Relaxed structures from a DFT study of these cases:
- an O vacancy near the interface of amorphous Al2O3 on amorphous In3GaZn2O8
- an O vacancy with added H near the interface of amorphous Al2O3 on amorphous In3GaZn2O8

They can include metastable forms and reference structures, such as a clean host or a free molecule. Learned potentials proposed many of the starting structures, and made any amorphous part.

A periodic cell (Al52Ga10HIn30O157Zn20, charge +1), relaxed in r2SCAN:
270
Lattice="11 0 0 0 11 0 0 0 26.1985" pbc="T T T"
O 7.544 9.498 0.232
O 0.315 10.064 0.207
In 8.19 3.53 0.459
O 5.515 7.181 0.591
In 2.549 3.745 0.692
Zn 3.589 0.339 0.77
Zn 6.973 0.26 0.826
O 9.229 5.174 1.018
O 5.983 3.164 1.149
Ga 5.721 5.3 1.064
In 3.445 7.463 1.1
O 1.301 7.735 1.137
In 9.392 9.097 1.08
O 3.853 5.224 1.425
In 0.09 6.024 1.436
Zn 0.027 2.405 1.641
O 9.158 2.215 1.705
O 3.265 9.672 1.73
O 3.282 2.022 1.912
Zn 1.329 9.711 1.964
O 1.021 3.966 2.27
O 5.859 0.108 2.415
O 9.462 7.483 2.402
O 0.854 0.779 2.566
O 8.853 10.507 2.572
O 6.532 5.651 2.747
Zn 8.469 5.727 2.739
In 5.326 2.105 2.805
O 3.917 7.264 3.158
Zn 4.131 5.197 3.438
Ga 10.318 0.07 3.531
Ga 2.334 1.524 3.48
Zn 8.869 2.712 3.545
O 0.576 6.499 3.612
O 0.251 9.426 3.639
In 4.278 9.444 3.571
O 7.159 1.957 3.945
O 9.443 4.49 4.019
Ga 10.202 7.726 4.127
O 4.722 3.528 4.195
O 6.154 8.914 4.196
In 7.265 10.691 4.158
O 3.569 0.371 4.267
In 0.651 4.424 4.327
Zn 2.312 7.116 4.313
O 10.041 1.494 4.609
In 6.431 6.888 4.595
O 2.658 5.28 4.83
O 1.772 2.569 4.886
O 8.553 7.123 5.007
O 2.951 8.716 5.23
Zn 1.183 9.481 5.392
In 6.316 2.877 5.633
O 8.86 10.153 5.569
O 6.861 4.994 5.684
O 10.858 8.082 5.905
O 6.353 0.476 5.993
Zn 4.321 0.49 6.051
In 8.968 4.974 6.077
In 3.139 3.892 6.213
O 0.119 4.837 6.314
O 5.146 6.914 6.269
In 9.163 1.032 6.487
Zn 1.183 1.582 6.528
O 4.516 2.369 6.605
O 8.13 2.942 6.755
In 8.894 8.402 6.862
O 1.175 10.652 6.875
Zn 0.395 6.557 7.084
In 3.889 8.246 7.138
Zn 5.868 5.472 7.325
O 10.614 2.002 7.503
O 4.302 10.293 7.617
O 2.127 2.826 7.742
O 9.367 6.413 7.663
O 1.792 7.749 7.879
O 7.166 8.719 7.984
In 6.44 10.743 8.011
O 4.174 4.706 8.075
Ga 0.933 9.458 8.227
O 8.369 0.539 8.399
In 4.007 2.527 8.696
O 10.178 9.131 8.793
O 5.955 1.696 8.919
In 7.787 2.764 8.862
O 6.832 4.814 8.92
In 0.374 3.011 9.1
O 4.376 8.015 9.247
Zn 8.642 5.589 9.265
O 9.444 3.844 9.731
Zn 2.279 7.491 9.832
O 1.817 9.638 9.847
In 6.564 8.141 9.915
In 3.955 10.103 9.868
O 3.249 1.074 10.003
In 4.816 5.197 10.053
In 9.257 0.069 10.204
O 6.082 10.186 10.202
Ga 10.158 8.038 10.348
O 10.85 1.337 10.387
O 1.802 3.727 10.408
O 8.504 7.185 10.427
O 0.529 6.89 10.632
Zn 1.484 0.418 10.662
O 4.628 3.239 10.713
Zn 5.96 1.65 10.929
O 7.957 1.678 10.896
O 3.2 6.292 11.068
O 6.016 6.474 11.168
Ga 2.99 2.724 11.543
O 9.85 9.5 11.529
In 9.243 2.958 11.879
In 1.42 5.294 11.866
O 3.745 9.518 11.991
Zn 7.874 6.383 12.166
O 2.107 1.262 12.319
In 4.484 7.46 12.303
O 10.801 4.06 12.511
O 5.318 1.196 12.682
O 7.969 4.534 12.665
O 6.255 8.549 12.682
Zn 5.549 10.322 12.731
O 2.884 4.045 12.83
O 10.027 1.395 13.293
Ga 9.934 8.944 13.309
O 8.71 7.548 13.527
Ga 0.846 1.44 13.599
In 2.475 9.491 13.63
O 0.647 8.377 13.715
O 3.386 7.561 14.005
O 0.987 5.646 14.08
Ga 5.898 1.953 14.227
Al 10.992 4.233 14.239
O 5.616 3.81 14.251
Al 7.397 4.171 14.279
Zn 3.78 4.391 14.386
O 7.702 2.402 14.474
In 7.134 8.525 14.581
O 1.312 10.943 14.572
O 6.362 10.473 14.681
O 0.959 2.859 14.754
O 9.411 9.918 14.825
Al 0.803 7.106 14.952
In 9.18 1.082 15.208
O 9.579 4.464 15.306
O 7.298 5.636 15.355
O 3.1 9.412 15.74
O 10.259 7.274 15.844
Al 3.657 7.651 15.837
O 4.033 5.768 15.855
O 5.622 7.683 15.914
O 5.255 1.532 15.966
Al 8.963 6.055 15.998
Al 1.827 10.53 16.248
Al 6.176 0.038 16.32
O 3.028 3.522 16.272
O 1.946 6.931 16.26
Al 9.787 8.956 16.302
Al 5.74 5.833 16.356
Al 1.257 2.636 16.52
O 8.114 8.366 16.61
O 10.416 2.067 16.714
Al 2.398 5.21 16.675
O 7.866 0.409 16.79
O 2.089 1.131 16.879
Al 4.559 2.869 16.946
O 0.301 9.733 16.939
O 0.702 4.343 17.019
Al 9.796 3.704 17.199
O 5.732 4.169 17.205
Al 6.581 8.145 17.518
O 5.557 9.829 17.458
O 8.954 5.321 17.633
O 8.065 3.035 17.693
O 6.572 6.362 17.892
O 3.871 7.748 17.876
Al 7.274 4.636 18.058
Al 7.955 1.393 18.248
Al 4.092 9.399 18.322
O 2.61 10.277 18.275
O 2.553 5.314 18.443
O 4.177 2.087 18.463
Al 2.554 1.158 18.699
Al 0.836 9.65 18.669
O 1.443 2.595 18.776
Al 2.685 6.977 18.922
Al 1.072 4.404 19.012
O 6.477 0.808 19.076
O 10.233 3.562 19.083
O 1.33 8.047 19.191
O 6.891 8.647 19.227
O 9.292 0.977 19.339
O 10.116 9.121 19.266
O 0.039 5.842 19.407
O 0.732 0.233 19.542
Al 10.87 1.912 19.464
H 7.692 4.569 19.723
Al 9.457 5.085 19.814
Al 10.655 7.498 19.912
Al 5.042 1.665 19.962
Al 6.392 10.231 20.024
O 8.872 6.811 20.173
O 4.595 9.374 20.154
Al 9.458 10.439 20.215
O 3.325 0.938 20.411
Al 7.263 7.36 20.384
O 3.394 6.791 20.548
O 5.9 6.247 20.757
O 1.746 4.364 20.894
O 5.896 2.926 20.991
O 7.907 10.259 20.99
O 0.389 1.943 21.234
O 5.568 0.404 21.294
Al 4.785 7.733 21.256
Al 0.906 0.231 21.428
Al 3.766 10.514 21.442
Al 5.869 4.646 21.539
O 9.78 4.656 21.547
O 2.046 9.855 21.527
Al 2.831 5.538 21.64
O 0.105 7.489 21.622
O 10.351 10.454 21.715
O 6.485 8.346 21.845
Al 1.287 3.135 22.076
Al 6.489 1.671 22.338
O 4.205 4.584 22.272
Al 1.648 8.216 22.384
Al 0.039 5.802 22.476
O 3.684 8.338 22.552
Al 7.531 9.588 22.587
O 8.133 2.325 22.714
O 7.106 4.891 22.85
O 1.833 6.382 22.809
Al 8.79 4.187 22.948
O 2.66 2.431 23.024
O 3.95 10.954 23.248
O 0.57 4.112 23.321
O 0.953 0.429 23.399
O 8.944 8.956 23.448
Al 10.416 10.067 23.42
O 6.873 0.029 23.453
Al 4.032 3.386 23.578
O 5.519 2.421 23.674
O 9.689 5.929 23.671
Al 2.585 0.845 23.849
O 0.703 8.854 23.85
O 4.948 6.412 24.035
Al 4.095 7.885 24.201
Al 8.634 1.675 24.302
Al 6.508 5.794 24.284
Al 5.343 10.791 24.349
Al 9.185 7.426 24.39
O 9.803 0.375 24.578
O 9.326 3.421 24.598
O 7.501 7.154 24.85
O 5.337 9.082 24.779
Al 0.065 3.862 24.98
O 3.959 3.368 25.341
O 2.763 8.038 25.319
Al 0.501 0.605 25.39
O 2.318 0.583 25.529
O 7.436 1.805 25.612
Al 5.648 2.565 25.597
O 6.553 4.638 25.609
Al 0.969 8.411 25.61
O 5.157 0.755 25.821
O 10.218 7.77 25.765
Al 6.501 8.248 25.837
O 0.435 2.334 25.861
O 1.007 4.966 25.972

A periodic cell (Al52Ga10HIn30O157Zn20, charge +3), relaxed in r2SCAN:
270
Lattice="11 0 0 0 11 0 0 0 26.1985" pbc="T T T"
O 7.506 9.497 0.325
O 0.268 10.057 0.262
O 5.355 7.108 0.373
In 8.148 3.544 0.495
In 2.477 3.729 0.739
Zn 3.563 0.339 0.786
Zn 6.954 0.293 0.858
O 9.141 5.218 0.997
Ga 5.636 5.278 1.068
O 5.949 3.225 1.186
In 3.361 7.441 1.171
O 1.24 7.734 1.198
In 9.37 9.108 1.15
O 3.779 5.216 1.466
In 0.03 6.011 1.474
O 9.111 2.218 1.719
Zn 10.982 2.356 1.716
O 3.234 9.669 1.748
O 3.247 2.021 1.929
Zn 1.301 9.74 2.009
O 0.949 3.954 2.3
O 5.822 0.13 2.425
O 9.432 7.472 2.435
O 0.822 0.749 2.629
O 8.833 10.538 2.606
O 6.476 5.742 2.702
Zn 8.413 5.736 2.746
In 5.281 2.119 2.832
O 3.932 7.27 3.183
Ga 2.308 1.512 3.499
Zn 4.109 5.214 3.469
Ga 10.267 0.039 3.65
Zn 8.848 2.74 3.557
O 0.563 6.491 3.638
In 4.274 9.473 3.572
O 0.218 9.405 3.663
O 7.132 1.983 3.938
O 9.41 4.526 4.019
Ga 10.195 7.713 4.145
O 4.702 3.553 4.229
O 6.147 8.942 4.199
In 7.248 10.718 4.152
O 3.59 0.403 4.275
Zn 2.3 7.121 4.327
In 0.628 4.42 4.361
O 10.042 1.554 4.623
In 6.411 6.918 4.592
O 1.77 2.576 4.893
O 2.631 5.292 4.854
O 8.534 7.149 5.029
O 2.952 8.732 5.213
Zn 1.177 9.47 5.394
O 8.928 10.197 5.506
In 6.334 2.898 5.641
O 6.854 5.011 5.667
O 10.858 8.079 5.927
O 6.393 0.492 6.001
Zn 4.343 0.509 6.054
In 8.95 5.022 6.083
In 3.173 3.869 6.178
O 0.082 4.827 6.347
O 5.145 6.928 6.265
In 9.151 1.067 6.482
Zn 1.194 1.563 6.517
O 4.556 2.369 6.626
O 8.149 2.976 6.765
In 8.905 8.434 6.829
O 1.239 10.64 6.867
Zn 0.397 6.551 7.106
In 3.883 8.266 7.106
Zn 5.864 5.478 7.309
O 10.646 1.886 7.562
O 4.326 10.313 7.619
O 2.144 2.819 7.702
O 9.368 6.46 7.68
O 1.795 7.769 7.869
O 7.182 8.76 7.933
In 6.447 10.778 8.018
O 4.191 4.707 8.071
Ga 0.939 9.472 8.222
O 8.369 0.549 8.395
In 4.005 2.557 8.703
O 10.183 9.2 8.844
O 5.962 1.706 8.948
In 7.806 2.766 8.861
O 6.849 4.845 8.917
In 0.408 3.009 9.067
O 4.396 8.022 9.197
Zn 8.68 5.583 9.265
O 9.481 3.839 9.688
Zn 2.347 7.529 9.801
In 6.589 8.085 9.804
O 1.833 9.665 9.837
In 3.958 10.125 9.822
O 3.255 1.103 10.024
In 4.862 5.206 10.032
In 9.297 0.043 10.174
O 6.103 10.111 10.231
O 1.904 3.69 10.318
Ga 10.184 8.034 10.345
O 10.842 1.365 10.449
O 8.534 7.175 10.445
O 0.585 6.912 10.568
Zn 1.476 0.422 10.666
O 4.663 3.27 10.735
O 8 1.663 10.903
Zn 6.021 1.815 10.958
O 3.28 6.32 11.038
O 6.052 6.507 11.161
Ga 3.02 2.658 11.52
O 9.817 9.439 11.585
In 1.526 5.31 11.706
In 9.345 2.938 11.822
O 3.807 9.479 11.928
Zn 7.874 6.384 12.161
O 2.139 1.191 12.344
O 10.924 4.077 12.341
In 4.567 7.479 12.304
Zn 5.718 10.29 12.316
O 7.952 4.482 12.514
O 5.344 1.105 12.601
O 6.394 8.56 12.726
O 2.823 3.978 12.797
Ga 9.999 8.868 13.336
O 10.094 1.471 13.354
In 2.569 9.542 13.599
Ga 0.91 1.407 13.651
O 8.785 7.351 13.74
O 0.724 8.393 13.716
Al 7.183 4.089 14.026
Al 0.289 4.234 14.015
O 1.186 5.705 13.974
O 3.469 7.606 13.985
O 5.485 3.633 14.089
Ga 5.911 1.747 14.203
Zn 3.721 4.321 14.362
O 7.669 2.429 14.457
In 7.215 8.731 14.59
O 1.356 10.912 14.608
O 6.557 10.712 14.707
O 1.124 2.877 14.758
O 9.416 9.886 14.811
Al 0.903 7.105 14.928
O 9.87 4.575 14.989
O 7.235 5.582 15.054
In 9.146 1.124 15.189
Al 8.979 6.098 15.349
O 3.199 9.434 15.724
O 4.103 5.782 15.824
O 10.322 7.249 15.822
Al 3.738 7.683 15.79
O 5.716 7.698 15.846
O 5.209 1.532 15.969
Al 5.828 5.831 16.188
O 2.038 6.976 16.25
Al 9.855 8.917 16.298
Al 1.911 10.517 16.272
Al 6.223 0.141 16.37
O 3.099 3.58 16.368
Al 1.392 2.681 16.539
O 10.383 2.236 16.635
O 8.137 8.525 16.646
Al 10.101 3.979 16.72
Al 2.52 5.3 16.731
O 7.85 0.692 16.869
O 2.124 1.144 16.877
Al 4.641 2.881 16.964
O 5.897 4.156 17.039
O 0.815 4.44 17.017
O 0.347 9.709 16.957
O 8.795 5.062 17.101
Al 6.562 8.263 17.431
O 5.607 9.839 17.37
O 6.523 6.381 17.847
O 4.039 7.761 17.919
Al 7.357 4.627 17.989
O 2.649 10.279 18.192
Al 4.167 9.458 18.32
Al 7.871 1.228 18.515
O 4.279 2.078 18.489
O 2.569 5.396 18.527
Al 2.604 1.168 18.706
O 1.489 2.623 18.73
Al 0.939 9.654 18.66
O 7.534 2.967 18.765
Al 1.089 4.417 19.023
O 10.284 3.522 19.088
Al 2.957 7.009 19.074
O 6.438 0.515 19.223
O 1.549 8.057 19.215
O 6.847 8.442 19.255
O 10.223 8.998 19.329
O 9.351 0.846 19.364
Al 10.905 1.866 19.416
O 10.85 5.889 19.369
O 0.804 0.232 19.511
O 7.924 5.35 19.632
Al 6.826 6.73 19.599
H 7.114 3.025 19.661
Al 0.027 7.522 19.92
Al 5.062 1.52 20.011
Al 9.561 4.838 19.956
O 4.53 9.531 20.074
Al 6.309 9.927 20.32
Al 9.457 10.299 20.259
O 3.323 0.944 20.426
O 3.47 6.776 20.754
O 1.661 4.389 20.922
O 5.851 6.188 20.934
O 5.979 2.919 20.966
O 7.934 10.149 21.052
O 0.373 1.929 21.2
Al 0.892 0.221 21.431
O 5.555 0.429 21.44
O 2.007 9.846 21.524
Al 3.745 10.475 21.464
O 0.107 7.418 21.644
Al 5.84 4.565 21.678
O 9.766 4.682 21.663
Al 2.784 5.497 21.731
O 10.367 10.401 21.727
Al 4.872 7.483 21.863
O 6.147 8.735 21.967
Al 1.228 3.106 22.102
Al 6.497 1.653 22.401
O 4.155 4.514 22.357
Al 1.663 8.227 22.488
Al 0.043 5.785 22.618
O 3.521 8.405 22.703
Al 7.502 9.605 22.682
O 8.129 2.345 22.755
O 7.09 4.872 22.931
O 1.803 6.349 22.906
O 2.589 2.374 23.034
Al 8.762 4.181 23.067
O 3.917 10.948 23.289
O 0.892 0.406 23.403
O 0.538 4.072 23.375
O 8.924 8.947 23.5
Al 10.404 10.072 23.452
O 6.941 0.1 23.569
Al 3.953 3.288 23.624
O 5.061 6.691 23.602
O 5.487 2.42 23.689
O 9.66 5.929 23.755
Al 2.521 0.784 23.872
O 0.663 8.833 23.903
Al 8.562 1.622 24.345
Al 6.455 5.853 24.288
Al 4.058 8.004 24.327
Al 5.328 10.862 24.375
Al 9.149 7.433 24.464
O 9.773 0.366 24.626
O 9.297 3.397 24.669
O 7.451 7.18 24.892
O 5.307 9.165 24.875
Al 0.032 3.827 25.047
O 3.886 3.362 25.369
O 2.707 7.992 25.393
Al 0.453 0.592 25.462
O 2.265 0.528 25.551
Al 5.606 2.622 25.632
O 6.376 4.646 25.555
O 7.384 1.84 25.663
Al 0.914 8.403 25.678
O 10.174 7.771 25.83
O 5.116 0.813 25.851
O 0.43 2.318 25.929
Al 6.465 8.281 25.897
O 0.955 4.968 26.006

A periodic cell (Al52Ga10HIn30O157Zn20, charge +3), relaxed in r2SCAN:
270
Lattice="11 0 0 0 11 0 0 0 26.1985" pbc="T T T"
O 0.243 9.983 0.225
O 7.494 9.435 0.308
In 8.139 3.495 0.448
O 5.346 7.054 0.35
In 2.455 3.701 0.731
Zn 3.538 0.305 0.789
Zn 6.978 0.231 0.893
Ga 5.62 5.226 1.049
O 9.114 5.175 0.968
In 9.363 9.054 1.111
O 5.932 3.179 1.183
In 3.357 7.407 1.154
O 1.231 7.676 1.168
In 0.007 5.963 1.44
O 3.761 5.183 1.455
O 9.095 2.193 1.704
Zn 10.966 2.321 1.679
O 3.208 9.63 1.739
O 3.223 1.995 1.923
Zn 1.275 9.697 1.976
O 0.921 3.926 2.28
O 5.804 0.093 2.435
O 9.413 7.43 2.402
O 0.801 0.72 2.604
O 8.798 10.508 2.562
O 6.451 5.709 2.689
Zn 8.385 5.701 2.712
In 5.254 2.086 2.831
O 3.934 7.247 3.167
Ga 2.276 1.491 3.488
Zn 8.828 2.734 3.531
Zn 4.106 5.195 3.454
Ga 10.23 0.025 3.61
O 0.546 6.468 3.613
O 0.176 9.382 3.619
In 4.265 9.46 3.553
O 7.117 1.971 3.921
O 9.39 4.516 4.003
Ga 10.174 7.686 4.113
O 4.687 3.533 4.222
O 6.126 8.932 4.219
In 7.229 10.706 4.151
O 3.577 0.397 4.257
In 0.608 4.403 4.344
Zn 2.284 7.103 4.291
O 10.024 1.542 4.592
In 6.39 6.902 4.573
O 2.612 5.278 4.83
O 1.752 2.564 4.882
O 8.515 7.144 5.006
O 2.927 8.72 5.173
Zn 1.153 9.465 5.338
O 8.914 10.207 5.486
In 6.321 2.889 5.627
O 6.831 5.004 5.665
O 10.843 8.073 5.889
Zn 4.315 0.519 6.037
O 6.372 0.514 5.988
In 8.93 5.031 6.061
In 3.161 3.873 6.163
O 5.11 6.906 6.238
O 0.061 4.818 6.334
In 9.146 1.08 6.465
Zn 1.19 1.567 6.517
O 4.537 2.377 6.627
O 8.142 2.986 6.756
In 8.896 8.445 6.805
O 1.256 10.64 6.804
Zn 0.38 6.553 7.075
In 3.861 8.265 7.064
Zn 5.839 5.479 7.305
O 10.645 1.847 7.581
O 4.311 10.311 7.587
O 2.121 2.849 7.698
O 9.349 6.471 7.652
O 1.778 7.771 7.84
O 7.151 8.791 7.878
In 6.423 10.808 8.002
O 4.176 4.721 8.089
Ga 0.93 9.485 8.164
O 8.343 0.576 8.379
In 3.991 2.586 8.701
O 10.171 9.22 8.759
O 5.95 1.734 8.947
In 7.785 2.808 8.851
O 6.829 4.895 8.934
In 0.388 3.057 9.045
O 4.372 8.019 9.154
Zn 8.672 5.63 9.259
O 9.465 3.883 9.672
In 6.552 8.092 9.726
Zn 2.32 7.537 9.774
O 1.799 9.692 9.789
In 3.916 10.123 9.774
O 3.258 1.109 9.988
In 9.319 0.12 10.131
In 4.848 5.25 10.055
O 6.056 10.108 10.219
O 1.86 3.758 10.326
Ga 10.183 8.105 10.298
O 10.851 1.436 10.444
O 8.522 7.265 10.383
Zn 1.479 0.462 10.627
O 0.555 6.953 10.562
O 4.638 3.298 10.738
O 7.982 1.726 10.881
Zn 5.995 1.847 10.954
O 3.254 6.367 11.042
O 6.048 6.597 11.176
Ga 2.973 2.751 11.524
O 9.929 9.56 11.506
In 1.473 5.367 11.733
In 9.315 2.982 11.828
O 3.737 9.495 11.907
Zn 7.924 6.53 12.146
Zn 5.637 10.329 12.242
O 2.126 1.259 12.302
In 4.535 7.508 12.325
O 10.88 4.107 12.377
O 8.014 4.643 12.544
O 5.419 1.136 12.646
O 2.869 4.105 12.773
O 6.219 8.679 12.913
O 10.056 1.471 13.341
Ga 10.056 9.005 13.275
O 8.766 7.661 13.539
Ga 0.868 1.395 13.594
In 2.595 9.542 13.645
O 0.739 8.437 13.761
O 5.555 3.783 14.047
Al 7.256 4.233 14.046
O 1.083 5.728 13.967
O 3.483 7.604 14.046
Al 0.214 4.241 14.061
Ga 5.98 1.895 14.186
Zn 3.773 4.391 14.342
O 7.726 2.565 14.412
O 1.18 2.895 14.631
In 7.328 8.865 14.6
O 1.437 10.972 14.617
O 9.568 9.963 14.831
Al 0.867 7.116 14.936
O 7.003 10.922 14.944
In 9.067 1.132 15.196
O 9.904 4.475 15.214
O 7.37 5.624 15.242
Al 9.069 5.919 15.77
O 3.218 9.436 15.784
O 5.175 1.555 15.864
O 4.165 5.834 15.912
O 10.267 7.245 15.854
Al 3.721 7.684 15.86
O 5.829 7.737 15.989
O 3.136 3.595 16.25
O 2.013 6.931 16.248
Al 5.879 5.897 16.298
Al 9.922 8.974 16.29
Al 1.939 10.55 16.299
Al 1.444 2.64 16.358
Al 6.356 0.408 16.516
O 10.548 2.099 16.546
Al 2.545 5.275 16.735
O 8.214 8.733 16.715
O 2.234 1.188 16.877
Al 4.601 2.846 16.909
O 5.905 4.057 16.949
Al 10.196 3.773 16.982
O 0.914 4.328 17.035
O 0.412 9.701 16.964
O 7.786 1.31 17.083
O 8.9 4.984 17.376
Al 6.626 8.54 17.402
O 5.614 10.037 17.369
Al 7.287 4.456 17.909
O 4.019 7.798 17.903
O 6.641 6.152 18.02
O 2.627 10.302 18.223
Al 4.164 9.504 18.284
O 4.319 2.078 18.467
O 2.652 5.357 18.523
Al 2.676 1.182 18.704
Al 0.935 9.589 18.686
Al 7.888 1.639 18.814
O 1.566 2.555 18.898
O 10.347 3.39 18.893
Al 1.19 4.349 19.043
Al 2.968 6.993 19.069
O 7.82 3.457 19.221
O 1.51 7.969 19.195
O 6.758 8.521 19.174
O 6.485 0.686 19.299
O 10.909 5.7 19.326
O 10.198 8.933 19.286
O 9.343 0.906 19.456
Al 10.966 1.788 19.455
O 0.718 0.123 19.568
Al 6.851 6.849 19.627
Al 9.452 4.647 19.77
Al 10.94 7.38 19.832
O 4.528 9.558 20.03
Al 5.047 1.552 20.052
O 8.476 6.271 20.091
Al 9.473 10.282 20.222
Al 6.295 9.997 20.299
O 3.336 0.933 20.426
O 3.503 6.725 20.741
O 1.686 4.346 20.94
O 5.89 6.09 20.874
O 7.933 10.105 21.011
O 5.819 2.837 21.093
H 8.564 6.293 21.058
O 0.369 1.864 21.243
Al 0.857 0.147 21.465
O 5.534 0.341 21.458
O 9.712 4.494 21.525
O 2.011 9.801 21.522
Al 3.743 10.449 21.453
O 0.082 7.32 21.564
Al 5.798 4.497 21.671
Al 2.788 5.469 21.742
O 10.339 10.317 21.733
Al 4.887 7.411 21.855
O 6.173 8.64 21.9
Al 1.248 3.049 22.099
Al 6.44 1.606 22.409
O 4.135 4.497 22.407
Al 1.642 8.162 22.447
Al 0.024 5.694 22.512
Al 7.494 9.55 22.639
O 8.088 2.253 22.735
O 3.522 8.334 22.678
O 7.082 4.796 22.893
O 1.772 6.308 22.882
Al 8.745 4.047 22.979
O 2.582 2.319 23.057
O 0.498 4.024 23.331
O 3.904 10.887 23.299
O 0.878 0.33 23.425
Al 10.367 9.983 23.449
O 8.894 8.866 23.474
O 6.936 0.032 23.568
Al 3.945 3.238 23.645
O 9.606 5.87 23.6
O 5.085 6.641 23.58
O 5.461 2.336 23.739
Al 2.512 0.722 23.884
O 0.639 8.751 23.866
Al 8.509 1.521 24.324
Al 6.468 5.777 24.262
Al 4.057 7.947 24.303
Al 9.146 7.342 24.414
Al 5.322 10.806 24.385
O 9.738 0.283 24.61
O 9.268 3.331 24.622
O 5.311 9.1 24.847
O 7.458 7.097 24.883
Al 0.004 3.756 25.005
Al 0.426 0.527 25.426
O 3.869 3.31 25.388
O 2.704 7.938 25.368
O 6.367 4.584 25.54
O 2.241 0.478 25.561
Al 0.905 8.325 25.642
O 7.369 1.766 25.67
Al 5.583 2.543 25.65
O 10.171 7.676 25.786
O 5.1 0.74 25.87
O 0.388 2.252 25.893
Al 6.468 8.212 25.868
O 0.92 4.9 25.97
